Relaxed surfaces of Ba3FeSbO7 (Cmcm)

Miller indices refer to the conventional cell with roughly a = 5.8 Å, b = 21.3 Å, c = 5.8 Å. A slab's termination, or an adsorbate's site, needn't be the most stable one. Unless it was free, the lattice is the bulk crystal's, which may come from another functional.

A (010) slab (12 Ba, 4 Fe, 28 O and 4 Sb atoms), relaxed in r2SCAN+U:
48
Lattice="8.1418 0 0 0.0006 8.1361 0 0 0 23.9427" pbc="T T F"
O 1.018 3.051 7.938
O 5.089 3.051 7.908
O 1.018 7.119 7.908
O 5.089 7.119 7.938
Ba 3.053 1.017 8.016
Ba 7.124 1.017 8.015
Ba 3.054 5.085 8.015
Ba 7.125 5.085 8.016
Fe 5.089 3.051 9.819
Fe 1.019 7.119 9.819
O 1.018 1.04 9.909
O 5.089 0.993 9.909
Sb 1.018 3.051 9.932
O 3.029 3.051 9.907
O 7.149 3.051 9.907
O 1.018 5.061 9.909
O 5.089 5.108 9.909
O 3.078 7.119 9.907
Sb 5.089 7.119 9.932
O 7.1 7.119 9.907
O 1.018 3.051 11.911
O 5.089 7.119 11.911
Ba 3.053 1.017 11.971
Ba 7.124 1.017 11.971
O 5.089 3.051 12.032
Ba 3.054 5.085 11.971
Ba 7.125 5.085 11.971
O 1.018 7.119 12.032
O 1.018 0.994 14.034
O 5.089 1.04 14.034
O 3.078 3.051 14.036
Sb 5.089 3.051 14.01
O 7.1 3.051 14.036
O 1.018 5.108 14.034
O 5.089 5.062 14.034
Sb 1.018 7.119 14.01
O 3.029 7.119 14.036
O 7.149 7.119 14.036
Fe 1.018 3.051 14.124
Fe 5.089 7.119 14.124
Ba 3.053 1.017 15.928
Ba 7.124 1.017 15.927
Ba 3.054 5.085 15.927
Ba 7.125 5.085 15.928
O 1.018 3.051 16.034
O 5.089 3.051 16.005
O 1.019 7.119 16.005
O 5.09 7.119 16.034
